Relaxed structures from a DFT study of these cases:
- the reaction Hf* + F* + CH4(g) → Hf(CH3)* + HF(g) at the added Hf atom (originally bonded to 6 F) on HfF4(100) with one added HfF4 unit
- the etch reaction HfF4(s) + CH4(g) → HfF3(CH3)(g) + HF(g) of bulk HfF4 (C2/c)
- the reaction Hf* + F* + Al(CH3)3(g) → Hf(CH3)* + AlF(CH3)2(g) at the added Hf atom (originally bonded to 6 F) on HfF4(100) with one added HfF4 unit
- the reaction Hf* + 4 F* + Al(CH3)3(g) → HfF3(CH3)(g) + AlF(CH3)2(g) at the added Hf atom (originally bonded to 6 F) on HfF4(100) with one added HfF4 unit
- the added Hf atom (originally bonded to 6 F) carrying 1 CH3 (the surface has 1 F fewer) on HfF4(100) with one added HfF4 unit
- the reaction Hf(CH3)* + 3 F* → HfF3(CH3)(g) at the added Hf atom (originally bonded to 6 F) on HfF4(100) with one added HfF4 unit
- the reaction Hf* + 4 F* → HfF4(g) at the added Hf atom (originally bonded to 6 F) on HfF4(100) with one added HfF4 unit
- the reaction Hf* + 4 F* + CH4(g) → HfF3(CH3)(g) + HF(g) at the added Hf atom (originally bonded to 6 F) on HfF4(100) with one added HfF4 unit

They can include metastable forms and reference structures, such as a clean host or a free molecule. Learned potentials proposed many of the starting structures, and made any amorphous part.

A slab (1 C, 131 F, 3 H and 33 Hf atoms), relaxed in r2SCAN+rVV10 with the first 54 atoms held:
168
Lattice="12.5099 0 0 -3.1301 12.1119 0 0 0 35" pbc="T T F"
F 6.862 3.337 6
F -0.847 4.198 6.009
F -0.958 9.393 6
F 3.844 10.254 6.009
F 12.185 1.041 6.611
F 3.534 3.062 6.595
F 4.365 7.097 6.611
F 8.224 9.118 6.595
F 9.27 5.714 6.898
F 1.45 11.769 6.898
F 7.005 0.626 7.086
F -0.815 6.682 7.086
F 9.272 3.13 7.294
F 1.452 9.186 7.294
Hf 7.364 2.529 7.61
Hf 10.753 4.718 7.566
Hf -0.456 8.585 7.61
Hf 2.933 10.774 7.566
F 1.586 2.205 8.095
F 6.276 8.261 8.095
F 4.196 5.037 8.199
F 8.885 11.093 8.199
F 5.468 2.561 8.308
F 10.158 8.617 8.308
F 11.482 2.902 8.389
F 3.661 8.958 8.389
Hf -0.117 1.059 8.47
Hf 3.429 3.119 8.461
Hf 4.573 7.115 8.47
Hf 8.118 9.175 8.461
F 7.421 4.031 8.985
F -0.319 5.206 9.028
F -0.399 10.087 8.985
F 4.371 11.262 9.028
F 1.973 4.347 9.243
F 6.662 10.404 9.243
F 10.512 0.708 9.254
F 3.602 1.217 9.28
F 8.157 1.512 9.276
F 6.129 6.044 9.302
F 2.691 6.764 9.254
F 8.292 7.274 9.28
F 0.337 7.568 9.277
F -1.691 12.1 9.302
F 9.638 5.04 9.384
F 1.818 11.096 9.384
F 0.243 1.979 10.409
F 4.248 3.604 10.396
Hf 7.881 5.522 10.368
Hf 1.084 5.927 10.354
F 4.932 8.034 10.409
F 8.938 9.661 10.396
Hf 0.06 11.578 10.368
Hf 5.774 11.983 10.354
F 7.173 0.333 11.42
F 6.293 4.588 11.42
F 2.77 5.386 11.429
F -0.668 6.395 11.395
F 0.853 9.91 11.372
F -1.521 10.654 11.42
F 7.443 11.44 11.422
F 4.653 0.388 11.512
F 2.284 0.935 11.507
F 9.457 1.518 11.517
F 8.687 3.914 11.46
F 0.607 4.203 11.472
F 9.352 6.429 11.518
F 6.976 6.971 11.52
F 1.625 7.546 11.542
F 5.28 10.255 11.45
F -0.024 0.39 12.286
Hf 0.914 2.269 12.335
Hf 4.39 4.418 12.317
F 4.697 6.43 12.328
Hf 5.606 8.326 12.334
F 7.472 9.128 12.347
Hf 9.068 10.482 12.301
F 2.798 3.075 12.393
F 5.2 2.57 12.733
F 3.614 8.587 12.745
F 9.858 8.627 12.742
F 11.438 2.581 12.776
F 2.597 10.794 12.911
Hf 5.977 0.7 13.127
F 7.566 2.046 13.132
Hf 9.423 2.865 13.13
Hf 10.656 6.775 13.125
F -0.268 8.163 13.143
Hf 1.615 8.958 13.072
F 10.34 4.76 13.156
F -0.104 5.774 13.785
F 0.33 10.396 13.788
F 8.036 4.219 13.939
F 5.655 4.762 13.948
F 5.593 9.68 13.931
F -2.164 10.844 13.903
F 4.094 0.554 14.011
F 9.724 0.935 14.01
F 1.561 1.152 13.982
F 0.975 3.57 13.998
F 3.152 4.93 14.014
F 8.681 6.604 13.985
F 6.276 7.279 14.037
F 7.867 10.927 13.968
F 4.442 11.818 14.031
F 1.908 7.163 14.115
F 2.437 9.487 15.009
Hf -0.662 11.704 15.041
F 6.138 1.422 15.098
F 10.021 3.139 15.069
Hf 1.4 5.31 15.056
Hf 7.157 5.688 15.083
F -1.732 7.335 15.061
Hf 6.155 11.299 15.109
F -0.929 9.715 15.734
F -0.283 4.374 16.022
F 2.818 1.332 16.111
F 6.986 9.679 16.068
F 6.722 3.866 16.175
F 8.841 5.153 16.174
F 5.401 6.042 16.167
F 0.421 6.694 16.173
F 4.516 10.436 16.203
F 1.014 11.296 16.236
F 8.415 0.732 16.264
F 2.159 3.888 16.392
F 2.81 6.293 16.365
F 7.549 7.223 16.435
F -2.205 11.847 16.392
F 7.632 12.041 16.381
Hf 2.582 10.186 16.94
Hf 6.955 1.983 16.997
Hf 10.44 4.09 16.98
F 1.117 8.799 16.989
F 11.313 2.19 17.065
F 4.921 2.341 17.146
Hf -0.914 8.048 17.051
F 9.614 8.478 17.21
F 10.757 6.097 17.291
F 6.238 0.004 17.394
F 8.748 2.937 17.385
F 3.615 8.513 17.581
Hf 3.016 2.623 17.802
Hf 4.19 6.53 17.818
Hf 12.104 0.465 17.903
F 1.057 1.957 17.906
F 4.117 4.524 17.937
Hf 7.593 8.736 17.908
F -0.874 9.884 18.141
F 8.602 10.553 18.17
F 5.953 7.264 18.372
F 6.141 9.808 18.543
F 3.395 0.802 18.57
F 10.725 4.011 18.832
F -0.33 7.527 18.777
F 1.672 10.437 18.785
F 6.816 2.105 18.867
F 10.969 0.804 19.35
F -2.026 11.964 19.272
F 3.317 6.551 19.475
F 8.286 8.003 19.5
F 2.659 3.194 19.558
Hf -0.195 11.065 19.679
H -1.966 9.192 20.762
F 0.847 11.91 21.005
C -1.083 9.725 21.127
H -0.319 8.962 21.346
H -1.329 10.202 22.079

A slab (1 C, 131 F, 3 H and 33 Hf atoms), relaxed in r2SCAN+rVV10 with the first 54 atoms held:
168
Lattice="12.5099 0 0 -3.1301 12.1119 0 0 0 35" pbc="T T F"
F 6.862 3.337 6
F -0.847 4.198 6.009
F -0.958 9.393 6
F 3.844 10.254 6.009
F 12.185 1.041 6.611
F 3.534 3.062 6.595
F 4.365 7.097 6.611
F 8.224 9.118 6.595
F 9.27 5.714 6.898
F 1.45 11.769 6.898
F 7.005 0.626 7.086
F -0.815 6.682 7.086
F 9.272 3.13 7.294
F 1.452 9.186 7.294
Hf 7.364 2.529 7.61
Hf 10.753 4.718 7.566
Hf -0.456 8.585 7.61
Hf 2.933 10.774 7.566
F 1.586 2.205 8.095
F 6.276 8.261 8.095
F 4.196 5.037 8.199
F 8.885 11.093 8.199
F 5.468 2.561 8.308
F 10.158 8.617 8.308
F 11.482 2.902 8.389
F 3.661 8.958 8.389
Hf -0.117 1.059 8.47
Hf 3.429 3.119 8.461
Hf 4.573 7.115 8.47
Hf 8.118 9.175 8.461
F 7.421 4.031 8.985
F -0.319 5.206 9.028
F -0.399 10.087 8.985
F 4.371 11.262 9.028
F 1.973 4.347 9.243
F 6.662 10.404 9.243
F 10.512 0.708 9.254
F 3.602 1.217 9.28
F 8.157 1.512 9.276
F 6.129 6.044 9.302
F 2.691 6.764 9.254
F 8.292 7.274 9.28
F 0.337 7.568 9.277
F -1.691 12.1 9.302
F 9.638 5.04 9.384
F 1.818 11.096 9.384
F 0.243 1.979 10.409
F 4.248 3.604 10.396
Hf 7.881 5.522 10.368
Hf 1.084 5.927 10.354
F 4.932 8.034 10.409
F 8.938 9.661 10.396
Hf 0.06 11.578 10.368
Hf 5.774 11.983 10.354
F 7.166 0.32 11.421
F 8.671 3.909 11.442
F 6.284 4.591 11.416
F 2.769 5.395 11.434
F -0.669 6.38 11.4
F 0.853 9.961 11.447
F 5.29 10.254 11.444
F -1.525 10.654 11.419
F 7.455 11.444 11.417
F 4.673 0.384 11.502
F 2.29 0.926 11.511
F 9.448 1.514 11.516
F 0.604 4.207 11.471
F 9.348 6.451 11.503
F 6.97 6.964 11.531
F 1.616 7.567 11.514
F -0.01 0.387 12.306
Hf 0.913 2.268 12.332
Hf 4.387 4.422 12.316
F 4.685 6.439 12.348
Hf 5.604 8.327 12.337
Hf 9.073 10.483 12.305
F 2.783 3.079 12.362
F 7.477 9.124 12.352
F 5.172 2.57 12.744
F 11.436 2.582 12.746
F 3.604 8.616 12.715
F 9.869 8.633 12.732
Hf 5.973 0.708 13.123
F 7.553 2.079 13.116
Hf 9.424 2.873 13.118
F 10.337 4.761 13.072
Hf 10.646 6.771 13.107
F -0.262 8.123 13.121
Hf 1.615 8.932 13.114
F 2.548 10.803 13.06
F 8.067 4.245 13.936
F 5.677 4.766 13.934
F -0.184 5.765 13.874
F 5.586 9.683 13.914
F -2.14 10.829 13.929
F 4.046 0.522 13.963
F 9.751 0.981 14.014
F 1.576 1.18 13.993
F 0.945 3.582 13.988
F 3.171 4.857 14.022
F 8.696 6.615 13.992
F 1.925 7.035 14.004
F 0.276 10.278 13.952
F 7.871 10.944 13.954
F 4.49 11.86 13.958
F 6.265 7.272 14.057
F 10.07 3.22 15.041
F -1.735 7.426 15.043
F 2.334 9.266 15.045
F 6.1 1.426 15.075
Hf 1.409 5.296 15.051
Hf 7.159 5.687 15.086
Hf 6.153 11.319 15.086
Hf -0.652 11.739 15.064
F 6.97 9.685 16.031
F 2.899 1.354 16.129
F 6.792 3.847 16.121
F -0.227 4.432 16.102
F -1.035 9.905 16.084
F 4.5 10.51 16.133
F 8.415 0.781 16.212
F 8.889 5.219 16.198
F 5.402 5.903 16.224
F 0.485 6.806 16.162
F 1.058 11.3 16.212
F 2.199 3.824 16.336
F 2.813 6.178 16.337
F -2.269 12.038 16.304
F 7.482 7.221 16.435
F 7.592 12.05 16.368
Hf 6.961 1.989 16.991
F 11.315 2.223 16.988
Hf 10.454 4.101 16.983
Hf -0.958 8.063 16.987
Hf 2.627 10.19 16.98
F 4.929 2.463 17.148
F 9.556 8.514 17.06
F 3.721 8.383 17.156
F 0.98 8.946 17.244
F 6.209 0.084 17.332
F 8.776 2.952 17.376
F 10.865 6.132 17.363
Hf 3.017 2.598 17.784
Hf 4.171 6.537 17.809
Hf 12.065 0.503 17.887
F 1.04 2.057 17.863
Hf 7.582 8.76 17.879
F 3.894 4.518 18.149
F 8.605 10.577 18.129
F 5.917 7.258 18.398
F 6.127 9.823 18.505
F 3.405 0.744 18.552
F 10.775 4.006 18.829
F -0.967 8.277 18.842
F 2.672 10.134 18.848
F 6.827 2.165 18.853
F 0.997 0.008 19.226
F 10.823 0.871 19.241
F 3.14 6.777 19.355
F 8.298 7.974 19.427
F 2.676 2.746 19.706
Hf 2.641 0.503 20.596
F -0.451 10.804 21.082
F 4.275 1.095 21.325
H 0.543 2.136 21.437
C 1.146 1.363 21.925
H 0.46 0.587 22.282
H 1.612 1.823 22.802

A slab (1 C, 131 F, 3 H and 33 Hf atoms), relaxed in r2SCAN+rVV10 with the first 54 atoms held:
168
Lattice="12.5099 0 0 -3.1301 12.1119 0 0 0 35" pbc="T T F"
F 6.862 3.337 6
F -0.847 4.198 6.009
F -0.958 9.393 6
F 3.844 10.254 6.009
F 12.185 1.041 6.611
F 3.534 3.062 6.595
F 4.365 7.097 6.611
F 8.224 9.118 6.595
F 9.27 5.714 6.898
F 1.45 11.769 6.898
F 7.005 0.626 7.086
F -0.815 6.682 7.086
F 9.272 3.13 7.294
F 1.452 9.186 7.294
Hf 7.364 2.529 7.61
Hf 10.753 4.718 7.566
Hf -0.456 8.585 7.61
Hf 2.933 10.774 7.566
F 1.586 2.205 8.095
F 6.276 8.261 8.095
F 4.196 5.037 8.199
F 8.885 11.093 8.199
F 5.468 2.561 8.308
F 10.158 8.617 8.308
F 11.482 2.902 8.389
F 3.661 8.958 8.389
Hf -0.117 1.059 8.47
Hf 3.429 3.119 8.461
Hf 4.573 7.115 8.47
Hf 8.118 9.175 8.461
F 7.421 4.031 8.985
F -0.319 5.206 9.028
F -0.399 10.087 8.985
F 4.371 11.262 9.028
F 1.973 4.347 9.243
F 6.662 10.404 9.243
F 10.512 0.708 9.254
F 3.602 1.217 9.28
F 8.157 1.512 9.276
F 6.129 6.044 9.302
F 2.691 6.764 9.254
F 8.292 7.274 9.28
F 0.337 7.568 9.277
F -1.691 12.1 9.302
F 9.638 5.04 9.384
F 1.818 11.096 9.384
F 0.243 1.979 10.409
F 4.248 3.604 10.396
Hf 7.881 5.522 10.368
Hf 1.084 5.927 10.354
F 4.932 8.034 10.409
F 8.938 9.661 10.396
Hf 0.06 11.578 10.368
Hf 5.774 11.983 10.354
F 7.166 0.32 11.421
F 8.671 3.909 11.442
F 6.284 4.591 11.415
F 2.769 5.396 11.434
F -0.669 6.381 11.401
F 0.854 9.961 11.447
F 5.29 10.254 11.444
F -1.525 10.654 11.419
F 7.455 11.444 11.417
F 4.672 0.384 11.503
F 2.29 0.926 11.512
F 9.448 1.514 11.517
F 0.604 4.208 11.471
F 9.348 6.452 11.502
F 6.971 6.964 11.532
F 1.615 7.567 11.515
F -0.01 0.387 12.306
Hf 0.913 2.269 12.332
Hf 4.387 4.422 12.316
F 4.685 6.439 12.348
Hf 5.604 8.328 12.337
Hf 9.073 10.483 12.305
F 2.783 3.08 12.363
F 7.477 9.124 12.354
F 5.173 2.57 12.744
F 11.436 2.582 12.747
F 3.605 8.616 12.717
F 9.869 8.633 12.732
Hf 5.974 0.708 13.123
F 7.553 2.08 13.116
Hf 9.425 2.873 13.118
F 10.337 4.761 13.071
Hf 10.645 6.771 13.105
F -0.262 8.124 13.126
Hf 1.615 8.932 13.114
F 2.549 10.803 13.062
F 8.067 4.246 13.935
F 5.677 4.767 13.934
F -0.185 5.765 13.875
F 5.587 9.684 13.915
F 0.277 10.281 13.95
F -2.141 10.829 13.929
F 4.046 0.525 13.965
F 9.751 0.984 14.018
F 1.574 1.181 13.994
F 0.945 3.583 13.987
F 3.172 4.859 14.022
F 8.695 6.615 13.99
F 1.926 7.035 14.004
F 7.87 10.945 13.954
F 4.491 11.861 13.958
F 6.264 7.273 14.058
F 10.071 3.224 15.041
F -1.738 7.423 15.042
F 2.331 9.264 15.048
F 6.102 1.424 15.075
Hf 1.41 5.296 15.05
Hf 7.159 5.687 15.085
Hf 6.153 11.319 15.088
Hf -0.653 11.739 15.063
F 6.97 9.684 16.032
F 2.897 1.35 16.132
F 6.793 3.847 16.119
F -0.224 4.433 16.106
F -1.033 9.904 16.078
F 4.5 10.509 16.135
F 8.415 0.78 16.215
F 8.888 5.219 16.198
F 5.402 5.902 16.226
F 0.484 6.809 16.159
F 1.057 11.3 16.214
F 2.204 3.824 16.33
F 2.811 6.178 16.343
F -2.269 12.032 16.308
F 7.482 7.22 16.435
F 7.592 12.047 16.371
Hf 6.96 1.99 16.99
F 11.31 2.222 16.987
Hf 10.453 4.102 16.983
Hf -0.961 8.064 16.982
F 9.553 8.521 17.046
Hf 2.625 10.191 16.982
F 4.927 2.462 17.138
F 3.718 8.383 17.163
F 0.977 8.946 17.248
F 6.21 0.083 17.333
F 8.774 2.954 17.379
F 10.864 6.133 17.361
F 1.037 2.06 17.849
Hf 3.017 2.599 17.782
Hf 4.174 6.536 17.811
Hf 12.066 0.507 17.889
Hf 7.589 8.762 17.877
F 3.899 4.515 18.145
F 8.617 10.579 18.134
F 5.919 7.262 18.397
F 6.139 9.828 18.51
F 3.408 0.756 18.566
F 10.775 4.008 18.828
F -0.981 8.283 18.836
F 2.67 10.134 18.849
F 6.816 2.17 18.852
F 0.994 0.036 19.245
F 10.817 0.869 19.237
F 3.153 6.761 19.366
F 8.314 7.968 19.417
F 2.651 2.761 19.699
Hf 2.633 0.536 20.62
F -0.464 10.847 21.139
F 4.271 1.142 21.325
H 0.891 2.42 21.743
H 0.255 0.789 22.004
C 1.169 1.391 21.986
H 1.576 1.394 23.003

A slab (1 C, 131 F, 3 H and 33 Hf atoms), relaxed in r2SCAN+rVV10 with the first 54 atoms held:
168
Lattice="12.5099 0 0 -3.1301 12.1119 0 0 0 35" pbc="T T F"
F 6.862 3.337 6
F -0.847 4.198 6.009
F -0.958 9.393 6
F 3.844 10.254 6.009
F 12.185 1.041 6.611
F 3.534 3.062 6.595
F 4.365 7.097 6.611
F 8.224 9.118 6.595
F 9.27 5.714 6.898
F 1.45 11.769 6.898
F 7.005 0.626 7.086
F -0.815 6.682 7.086
F 9.272 3.13 7.294
F 1.452 9.186 7.294
Hf 7.364 2.529 7.61
Hf 10.753 4.718 7.566
Hf -0.456 8.585 7.61
Hf 2.933 10.774 7.566
F 1.586 2.205 8.095
F 6.276 8.261 8.095
F 4.196 5.037 8.199
F 8.885 11.093 8.199
F 5.468 2.561 8.308
F 10.158 8.617 8.308
F 11.482 2.902 8.389
F 3.661 8.958 8.389
Hf -0.117 1.059 8.47
Hf 3.429 3.119 8.461
Hf 4.573 7.115 8.47
Hf 8.118 9.175 8.461
F 7.421 4.031 8.985
F -0.319 5.206 9.028
F -0.399 10.087 8.985
F 4.371 11.262 9.028
F 1.973 4.347 9.243
F 6.662 10.404 9.243
F 10.512 0.708 9.254
F 3.602 1.217 9.28
F 8.157 1.512 9.276
F 6.129 6.044 9.302
F 2.691 6.764 9.254
F 8.292 7.274 9.28
F 0.337 7.568 9.277
F -1.691 12.1 9.302
F 9.638 5.04 9.384
F 1.818 11.096 9.384
F 0.243 1.979 10.409
F 4.248 3.604 10.396
Hf 7.881 5.522 10.368
Hf 1.084 5.927 10.354
F 4.932 8.034 10.409
F 8.938 9.661 10.396
Hf 0.06 11.578 10.368
Hf 5.774 11.983 10.354
F 7.167 0.32 11.421
F 8.671 3.91 11.444
F 6.284 4.591 11.415
F 2.769 5.395 11.434
F -0.67 6.381 11.4
F 0.854 9.961 11.447
F 5.29 10.254 11.444
F -1.524 10.654 11.42
F 7.454 11.444 11.417
F 4.673 0.384 11.502
F 2.29 0.927 11.511
F 9.448 1.514 11.516
F 0.604 4.208 11.471
F 9.348 6.451 11.503
F 6.97 6.964 11.531
F 1.615 7.567 11.515
F -0.011 0.387 12.304
Hf 0.913 2.269 12.331
Hf 4.387 4.421 12.316
F 4.684 6.439 12.349
Hf 5.604 8.327 12.336
Hf 9.073 10.483 12.306
F 2.783 3.079 12.362
F 7.477 9.124 12.353
F 5.172 2.57 12.744
F 11.436 2.583 12.747
F 3.604 8.616 12.716
F 9.869 8.633 12.734
Hf 5.973 0.708 13.123
F 7.553 2.079 13.115
Hf 9.425 2.872 13.119
F 10.337 4.761 13.073
Hf 10.646 6.771 13.106
F -0.262 8.124 13.125
Hf 1.615 8.932 13.114
F 2.549 10.803 13.061
F 8.066 4.243 13.939
F 5.678 4.766 13.934
F -0.182 5.765 13.871
F 5.586 9.683 13.914
F 0.276 10.282 13.95
F -2.142 10.83 13.931
F 4.047 0.524 13.963
F 9.75 0.981 14.015
F 1.573 1.179 13.991
F 0.947 3.582 13.988
F 3.173 4.856 14.024
F 8.695 6.613 13.99
F 1.927 7.036 14.004
F 7.87 10.944 13.954
F 4.489 11.86 13.959
F 6.265 7.273 14.057
F 10.071 3.221 15.041
F -1.737 7.421 15.042
F 2.331 9.265 15.047
F 6.102 1.427 15.075
Hf 1.41 5.297 15.05
Hf 7.159 5.687 15.086
Hf 6.153 11.318 15.087
Hf -0.652 11.74 15.063
F 6.968 9.684 16.032
F 2.897 1.362 16.118
F 6.79 3.848 16.126
F -0.229 4.436 16.098
F -1.034 9.905 16.08
F 4.499 10.508 16.135
F 8.416 0.779 16.214
F 8.889 5.219 16.198
F 5.402 5.905 16.222
F 0.485 6.808 16.161
F 1.057 11.302 16.212
F 2.193 3.828 16.343
F 2.815 6.18 16.337
F -2.265 12.038 16.31
F 7.482 7.22 16.435
F 7.592 12.048 16.368
Hf 6.964 1.988 16.992
F 11.321 2.223 16.981
Hf 10.455 4.101 16.981
Hf -0.961 8.064 16.985
Hf 2.625 10.191 16.982
F 9.554 8.517 17.051
F 4.931 2.455 17.153
F 3.718 8.384 17.165
F 0.976 8.948 17.246
F 6.211 0.083 17.332
F 8.779 2.952 17.375
F 10.864 6.132 17.365
Hf 3.017 2.593 17.781
Hf 4.172 6.535 17.81
Hf 12.063 0.505 17.889
F 1.039 2.055 17.871
Hf 7.584 8.759 17.878
F 3.9 4.516 18.143
F 8.608 10.576 18.13
F 5.919 7.257 18.398
F 3.388 0.727 18.528
F 6.131 9.822 18.51
F 10.781 4.002 18.826
F -0.977 8.286 18.839
F 6.835 2.164 18.855
F 2.661 10.139 18.85
F 0.981 0.013 19.247
F 10.808 0.875 19.229
F 3.141 6.765 19.357
F 8.311 7.972 19.421
F 2.7 2.732 19.706
Hf 2.657 0.474 20.585
F -0.478 10.78 21.091
F 4.337 1.017 21.243
H 0.565 2.086 21.446
C 1.249 1.403 21.96
H 0.643 0.649 22.471
H 1.772 1.985 22.724

A molecule (1 C, 3 F, 3 H and 1 Hf atoms), relaxed in r2SCAN+rVV10:
8
pbc="F F F"
Hf 0.159 0.827 -0.611
F -1.316 0.905 -1.789
F 0.247 2.325 0.537
F 1.789 0.51 -1.513
C -0.174 -0.904 0.669
H -1.118 -0.82 1.216
H -0.213 -1.829 0.085
H 0.627 -1.014 1.407
